Relaxed surfaces of Te2Ni2AuCo3 (P3m1)

Miller indices refer to the conventional cell with roughly a = 4.1 Å, c = 9.6 Å. A slab's termination, or an adsorbate's site, needn't be the most stable one. Unless it was free, the lattice is the bulk crystal's, which may come from another functional.

A (0001) slab (2 Au, 6 Co, 4 Ni and 4 Te atoms, net moment 15 μB), relaxed in r2SCAN with the first 6 atoms held:
16
Lattice="4.0941 0 0 -2.047 3.5456 0 0 0 30.5118" pbc="T T F"
Au 0 0 11.482
Ni 2.047 1.182 12.582
Te 0 2.364 13.554
Te 2.047 1.182 16.958
Ni 0 2.364 18.04
Co 0 0 18.709
Te 2.047 1.182 7.125
Ni 0 2.364 8.22
Co 0 0 8.878
Co 2.047 1.182 9.814
Co 0 2.364 10.607
Co 2.047 1.182 19.645
Co 0 2.364 20.434
Au 0 0 21.311
Ni 2.047 1.182 22.415
Te 0 2.364 23.377
